Relaxed structures: P42/mnm MgF2(100) on Pn-3m SiC2N4(100)

6 cells of MgF2(100) on 2 of SiC2N4(100), with [010] along [011]; the film is strained by +3.4% and +2.4% in the plane and −3.0% along its normal. The learned potential PET-MAD placed the film on the substrate, for up to three pairs of terminations. DFT then relaxed up to 6 Å on each side of the interface, with the rest of the substrate held and the rest of the film rigid, and the same atoms of each slab alone.

The interface (24 C, 96 F, 48 Mg, 48 N and 12 Si atoms), relaxed in r2SCAN+rVV10:
228
Lattice="6.6394 6.6394 0 -6.6394 6.6394 0 0 0 50.4" pbc="T T F"
N -0.389 6.994 6.83
N 6.25 6.994 6.83
C -0.678 1.147 7.641
C -0.678 7.787 7.641
N -0.917 2.094 8.51
N -0.917 8.734 8.51
Si -2.165 2.384 9.461
Si -2.165 9.023 9.461
N -3.488 8.054 9.691
N 3.151 8.054 9.691
N -2.275 3.817 10.319
C -4.541 7.904 10.284
C 2.099 7.904 10.284
N -2.275 10.457 10.319
C -1.532 4.778 10.464
C -1.532 11.418 10.464
N -0.893 5.762 10.649
N 5.747 5.762 10.649
N 1.057 1.089 10.839
N 1.057 7.728 10.839
Si -6.585 6.684 11.72
Si 0.055 6.684 11.72
N -0.966 0.966 12.649
N -5.673 5.674 12.649
N 0.966 5.673 12.649
N -0.966 7.605 12.649
C -1.66 1.66 13.343
C -4.98 4.98 13.343
C 1.66 4.98 13.343
C -1.66 8.299 13.343
N -2.354 2.354 14.037
N -4.286 4.286 14.037
N 2.354 4.286 14.037
N -2.354 8.993 14.037
Si -3.32 3.32 15.003
Si 3.32 3.32 15.003
N 2.354 2.354 15.969
N -2.354 4.286 15.969
N 4.286 4.286 15.969
N 2.354 8.993 15.969
C 1.66 1.66 16.663
C -1.66 4.98 16.663
C 4.98 4.98 16.663
C 1.66 8.299 16.663
N 0.966 0.966 17.357
N -0.966 5.674 17.357
N 5.673 5.673 17.357
N 0.966 7.605 17.357
Si 0 0 18.323
Si 0 6.639 18.323
N -0.966 0.966 19.289
N -5.673 5.674 19.289
N 0.966 5.673 19.289
N -0.966 7.605 19.289
C -1.66 1.66 19.983
C -4.98 4.98 19.983
C 1.66 4.98 19.983
C -1.66 8.299 19.983
N -2.354 2.354 20.677
N -4.286 4.286 20.677
N 2.354 4.286 20.677
N -2.354 8.993 20.677
Si 2.983 9.618 21.523
Si 3.147 3.151 21.61
N 1.817 8.424 21.743
N -4.554 8.615 22.183
C 1.105 7.671 22.354
C -5.123 7.67 22.643
N 3.919 3.978 22.881
N 0.329 6.925 22.892
N -3.052 3.513 23.016
N -5.727 6.697 23.04
C -2.44 4.5 23.335
C 4.563 4.773 23.493
N 0.677 4.292 23.732
N -1.859 5.499 23.721
Si -0.174 5.697 23.913
N 0.893 10.753 24.035
N 5.202 5.585 24.171
Si 0.266 12.287 24.151
C 1.062 3.43 24.553
C 0.89 9.752 24.758
N 1.463 2.572 25.273
N 0.867 8.764 25.44
F -0.132 6.231 25.457
F 2.43 5.746 25.62
F -5.923 6.258 25.65
F -1.372 2.118 25.94
F -3.46 4.41 25.907
F -2.129 9.903 25.851
Mg 3.747 4.845 26.646
Mg 1.593 7.14 26.649
Mg 0.354 1.719 26.715
Mg -1.912 3.712 26.801
Mg -3.976 5.912 26.897
Mg -0.629 9.381 26.883
F -2.177 5.577 27.648
F -4.488 7.649 27.569
F -1.06 11.191 27.63
F -0.11 3.445 27.674
F 3.341 6.678 27.664
F 0.957 8.738 27.937
F 2.733 3.871 28.049
F -0.527 0.6 28.113
F 0.566 6.118 28.055
F -1.712 8.263 28.052
F 1.595 11.572 28.142
F 3.756 9.424 28.181
Mg -3.458 8.76 28.949
Mg 1.007 4.382 28.978
Mg -1.17 6.572 29.009
Mg 4.325 7.675 29.005
Mg -0.119 12.142 29.046
Mg 2.054 9.837 29.114
F 1.455 2.594 29.857
F -0.727 4.852 29.928
F 4.798 5.949 29.932
F -2.972 7.023 29.871
F 2.615 8.133 29.987
F 0.332 10.402 29.963
F -2.415 9.793 30.325
F -1.292 2.067 30.355
F -3.526 4.274 30.38
F 2.022 5.371 30.354
F -5.714 6.496 30.368
F -0.196 7.6 30.367
Mg 0.444 1.592 31.262
Mg -1.77 3.805 31.262
Mg 3.763 4.912 31.262
Mg -3.983 6.018 31.262
Mg 1.55 7.125 31.262
Mg -0.663 9.338 31.262
F -0.016 3.342 32.142
F -2.229 5.555 32.142
F 3.303 6.661 32.142
F -4.443 7.768 32.142
F 1.09 8.874 32.142
F -1.123 11.088 32.142
F -0.572 0.576 32.606
F -2.786 2.789 32.606
F 2.747 3.896 32.606
F -4.999 5.002 32.606
F 0.534 6.109 32.606
F -1.679 8.322 32.606
Mg 0.996 4.36 33.487
Mg -1.218 6.573 33.487
Mg 4.315 7.679 33.487
Mg -3.431 8.786 33.487
Mg 2.102 9.893 33.487
Mg -0.111 12.106 33.487
F 1.456 2.61 34.368
F -0.757 4.823 34.368
F 4.776 5.929 34.368
F -2.97 7.036 34.368
F 2.562 8.143 34.368
F 0.349 10.356 34.368
F -1.308 2.057 34.83
F -3.521 4.27 34.83
F 2.012 5.376 34.83
F -5.734 6.483 34.83
F -0.202 7.59 34.83
F -2.415 9.803 34.83
Mg 0.444 1.592 35.713
Mg -1.77 3.805 35.713
Mg 3.763 4.912 35.713
Mg -3.983 6.018 35.713
Mg 1.55 7.125 35.713
Mg -0.663 9.338 35.713
F -0.016 3.342 36.593
F -2.229 5.555 36.593
F 3.303 6.661 36.593
F -4.443 7.768 36.593
F 1.09 8.874 36.593
F -1.123 11.088 36.593
F -0.572 0.576 37.056
F -2.786 2.789 37.056
F 2.747 3.896 37.056
F -4.999 5.002 37.056
F 0.534 6.109 37.056
F -1.679 8.322 37.056
Mg 0.996 4.36 37.938
Mg -1.218 6.573 37.938
Mg 4.315 7.679 37.938
Mg -3.431 8.786 37.938
Mg 2.102 9.893 37.938
Mg -0.111 12.106 37.938
F 1.456 2.606 38.827
F -0.758 4.819 38.827
F 4.775 5.925 38.827
F -2.971 7.032 38.827
F 2.562 8.138 38.827
F 0.349 10.351 38.827
F -1.314 2.049 39.3
F -3.527 4.262 39.3
F 2.006 5.369 39.3
F -5.74 6.475 39.3
F -0.208 7.582 39.3
F -2.421 9.795 39.3
Mg 0.441 1.591 40.183
Mg -1.772 3.804 40.183
Mg 3.761 4.91 40.183
Mg -3.985 6.017 40.183
Mg 1.548 7.124 40.183
Mg -0.666 9.337 40.183
F -0.007 3.354 41.065
F -2.22 5.567 41.065
F 3.313 6.674 41.065
F -4.433 7.781 41.065
F 1.1 8.887 41.065
F -1.114 11.1 41.065
F -0.511 0.64 41.611
F -2.724 2.853 41.611
F 2.809 3.959 41.611
F -4.937 5.066 41.611
F 0.596 6.172 41.611
F -1.617 8.386 41.611
Mg 0.946 4.308 42.464
Mg -1.267 6.521 42.464
Mg 4.266 7.628 42.464
Mg -3.48 8.734 42.464
Mg 2.053 9.841 42.464
Mg -0.16 12.054 42.464
F 1.653 2.8 43.426
F -0.561 5.013 43.426
F 4.972 6.12 43.426
F -2.774 7.227 43.426
F 2.759 8.333 43.426
F 0.546 10.546 43.426

The strained slab of P42/mnm MgF2(100) alone (96 F and 48 Mg atoms), relaxed in r2SCAN+rVV10:
144
Lattice="6.6394 6.6394 0 -6.6394 6.6394 0 0 0 30.72" pbc="T T F"
F -0.906 2.189 6.557
F -3.12 4.402 6.557
F 2.413 5.507 6.558
F -5.333 6.615 6.557
F 0.2 7.72 6.558
F -2.014 9.932 6.558
Mg 0.61 1.492 7.501
Mg -1.603 3.705 7.501
Mg 3.93 4.811 7.501
Mg -3.817 5.919 7.501
Mg 1.716 7.024 7.501
Mg -0.497 9.237 7.502
F 0.263 3.359 8.355
F -1.95 5.572 8.354
F 3.583 6.678 8.354
F -4.163 7.785 8.355
F 1.37 8.891 8.354
F -0.843 11.105 8.354
F -0.341 0.542 8.904
F -2.554 2.755 8.903
F 2.979 3.861 8.905
F -4.767 4.968 8.904
F 0.766 6.074 8.905
F -1.447 8.287 8.905
Mg 1.215 4.31 9.776
Mg -0.999 6.523 9.776
Mg 4.534 7.63 9.775
Mg -3.212 8.736 9.776
Mg 2.321 9.843 9.776
Mg 0.108 12.056 9.775
F 1.673 2.555 10.663
F -0.54 4.768 10.662
F 4.992 5.875 10.662
F -2.753 6.981 10.662
F 2.78 8.088 10.662
F 0.566 10.301 10.662
F -1.091 2.005 11.134
F -3.304 4.218 11.134
F 2.228 5.324 11.134
F -5.518 6.431 11.134
F 0.016 7.538 11.134
F -2.198 9.751 11.134
Mg 0.66 1.543 12.025
Mg -1.553 3.756 12.025
Mg 3.98 4.863 12.025
Mg -3.766 5.969 12.025
Mg 1.767 7.076 12.025
Mg -0.446 9.289 12.025
F 0.2 3.293 12.904
F -2.013 5.506 12.904
F 3.52 6.612 12.904
F -4.226 7.719 12.904
F 1.307 8.825 12.904
F -0.906 11.039 12.904
F -0.356 0.527 13.368
F -2.569 2.74 13.368
F 2.964 3.847 13.368
F -4.782 4.953 13.368
F 0.751 6.06 13.368
F -1.462 8.273 13.368
Mg 1.212 4.311 14.249
Mg -1.001 6.524 14.249
Mg 4.532 7.63 14.249
Mg -3.214 8.737 14.249
Mg 2.319 9.844 14.249
Mg 0.106 12.057 14.249
F 1.673 2.561 15.13
F -0.541 4.774 15.13
F 4.992 5.88 15.13
F -2.754 6.987 15.13
F 2.779 8.094 15.13
F 0.566 10.307 15.13
F -1.091 2.008 15.592
F -3.305 4.221 15.592
F 2.228 5.327 15.592
F -5.518 6.434 15.592
F 0.015 7.541 15.592
F -2.198 9.754 15.592
Mg 0.66 1.543 16.475
Mg -1.553 3.756 16.475
Mg 3.98 4.863 16.475
Mg -3.766 5.969 16.475
Mg 1.767 7.076 16.475
Mg -0.446 9.289 16.475
F 0.2 3.293 17.355
F -2.013 5.506 17.355
F 3.52 6.612 17.355
F -4.226 7.719 17.355
F 1.307 8.825 17.355
F -0.906 11.039 17.355
F -0.356 0.527 17.819
F -2.569 2.74 17.819
F 2.964 3.847 17.819
F -4.782 4.953 17.819
F 0.751 6.06 17.819
F -1.462 8.273 17.819
Mg 1.212 4.311 18.7
Mg -1.001 6.524 18.7
Mg 4.532 7.63 18.7
Mg -3.214 8.737 18.7
Mg 2.319 9.844 18.7
Mg 0.106 12.057 18.7
F 1.672 2.557 19.589
F -0.541 4.77 19.589
F 4.992 5.876 19.589
F -2.754 6.983 19.589
F 2.779 8.089 19.589
F 0.565 10.303 19.589
F -1.097 2 20.062
F -3.311 4.213 20.062
F 2.222 5.32 20.062
F -5.524 6.426 20.062
F 0.009 7.533 20.062
F -2.204 9.746 20.062
Mg 0.657 1.542 20.945
Mg -1.556 3.755 20.945
Mg 3.977 4.861 20.945
Mg -3.769 5.968 20.945
Mg 1.764 7.074 20.945
Mg -0.449 9.288 20.945
F 0.21 3.305 21.827
F -2.004 5.519 21.827
F 3.529 6.625 21.827
F -4.217 7.732 21.827
F 1.316 8.838 21.827
F -0.897 11.051 21.827
F -0.294 0.591 22.373
F -2.507 2.804 22.373
F 3.025 3.91 22.373
F -4.721 5.017 22.373
F 0.812 6.123 22.373
F -1.401 8.337 22.373
Mg 1.163 4.259 23.227
Mg -1.05 6.472 23.227
Mg 4.483 7.579 23.227
Mg -3.263 8.685 23.227
Mg 2.27 9.792 23.227
Mg 0.057 12.005 23.227
F 1.869 2.751 24.189
F -0.344 4.964 24.189
F 5.189 6.071 24.189
F -2.557 7.178 24.189
F 2.976 8.284 24.189
F 0.763 10.497 24.189
